Relaxed surfaces of Pd5CdP (P4/mmm)

Miller indices refer to the conventional cell with roughly a = 3.9 Å, c = 6.9 Å. A slab's termination, or an adsorbate's site, needn't be the most stable one. Unless it was free, the lattice is the bulk crystal's, which may come from another functional.

A (001) slab with H added as an adsorbate (4 Cd, 1 H, 4 P and 20 Pd atoms), relaxed in RPBE with the first 18 atoms held:
29
Lattice="5.6635 0 0 0 5.6635 0 0 0 26.4744" pbc="T T F"
Cd 2.832 0 5.921
Cd 0 2.832 5.921
Pd 0 0 6.036
Pd 2.832 2.832 6.036
Pd 1.413 1.418 8.092
Pd 4.245 1.413 8.092
Pd 1.418 4.25 8.092
Pd 4.25 4.245 8.092
P 0 0 9.502
P 2.832 2.832 9.502
Pd 1.416 1.416 10.91
Pd 4.248 1.416 10.91
Pd 1.416 4.248 10.91
Pd 4.248 4.248 10.91
Pd 0 0 13.064
Cd 2.832 0 13.064
Cd 0 2.832 13.064
Pd 2.832 2.832 13.064
Pd 1.529 1.31 15.231
Pd 4.354 1.523 15.211
Pd 1.323 4.155 15.196
Pd 4.142 4.361 15.231
P 0 0.002 16.692
P 2.834 2.832 16.692
Pd 3.828 0.996 17.872
Pd 1.021 1.822 17.926
Pd 4.654 3.852 17.926
Pd 1.784 4.616 17.954
H 0.613 3.445 18.759

A (001) slab with H added as an adsorbate (4 Cd, 1 H, 4 P and 20 Pd atoms), relaxed in RPBE with the first 18 atoms held:
29
Lattice="5.6635 0 0 0 5.6635 0 0 0 26.4744" pbc="T T F"
Cd 2.832 0 5.921
Cd 0 2.832 5.921
Pd 0 0 6.036
Pd 2.832 2.832 6.036
Pd 1.413 1.418 8.092
Pd 4.245 1.413 8.092
Pd 1.418 4.25 8.092
Pd 4.25 4.245 8.092
P 0 0 9.502
P 2.832 2.832 9.502
Pd 1.416 1.416 10.91
Pd 4.248 1.416 10.91
Pd 1.416 4.248 10.91
Pd 4.248 4.248 10.91
Pd 0 0 13.064
Cd 2.832 0 13.064
Cd 0 2.832 13.064
Pd 2.832 2.832 13.064
Pd 1.533 1.299 15.238
Pd 4.35 1.519 15.199
Pd 1.313 4.145 15.199
Pd 4.13 4.365 15.238
P 0 0 16.694
P 2.832 2.832 16.694
Pd 3.852 1.02 17.895
Pd 1.014 1.818 17.934
Pd 4.65 3.845 17.934
Pd 1.812 4.643 17.895
H 0 2.832 18.935

A (001) slab with H added as an adsorbate (4 Cd, 1 H, 4 P and 20 Pd atoms), relaxed in RPBE with the first 20 atoms held:
29
Lattice="5.6635 0 0 0 5.6635 0 0 0 26.4744" pbc="T T F"
Pd 3.85 1.018 6.071
Pd 1.018 1.814 6.071
Pd 4.645 3.85 6.071
Pd 1.814 4.645 6.071
P 0 0 7.28
P 2.832 2.832 7.28
Pd 1.525 1.307 8.755
Pd 4.356 1.525 8.755
Pd 1.307 4.139 8.755
Pd 4.139 4.356 8.755
Pd 0 0 10.91
Cd 2.832 0 10.91
Cd 0 2.832 10.91
Pd 2.832 2.832 10.91
Pd 1.416 1.416 13.064
Pd 4.248 1.416 13.064
Pd 1.416 4.248 13.064
Pd 4.248 4.248 13.064
P 0 0 14.472
P 2.832 2.832 14.472
Pd 1.398 1.408 15.869
Pd 4.229 1.421 15.894
Pd 4.23 4.232 15.897
Pd 1.399 4.257 15.869
Pd 5.657 0 17.919
Pd 2.74 2.827 18.01
Cd 5.592 2.832 18.071
Cd 2.832 5.66 18.065
H 1.651 2.785 19.251

A (001) slab (4 Cd, 4 P and 20 Pd atoms), relaxed in RPBE with the first 18 atoms held:
28
Lattice="5.6635 0 0 0 5.6635 0 0 0 26.4744" pbc="T T F"
Cd 2.832 0 5.921
Cd 0 2.832 5.921
Pd 0 0 6.036
Pd 2.832 2.832 6.036
Pd 1.413 1.418 8.092
Pd 4.245 1.413 8.092
Pd 1.418 4.25 8.092
Pd 4.25 4.245 8.092
P 0 0 9.502
P 2.832 2.832 9.502
Pd 1.416 1.416 10.91
Pd 4.248 1.416 10.91
Pd 1.416 4.248 10.91
Pd 4.248 4.248 10.91
Pd 0 0 13.064
Cd 2.832 0 13.064
Cd 0 2.832 13.064
Pd 2.832 2.832 13.064
Pd 1.505 1.327 15.217
Pd 4.337 1.505 15.217
Pd 1.327 4.159 15.217
Pd 4.159 4.337 15.217
P 2.831 2.831 16.697
P 5.663 5.662 16.697
Pd 3.856 1.025 17.915
Pd 1.023 1.806 17.915
Pd 4.638 3.855 17.915
Pd 1.806 4.638 17.917
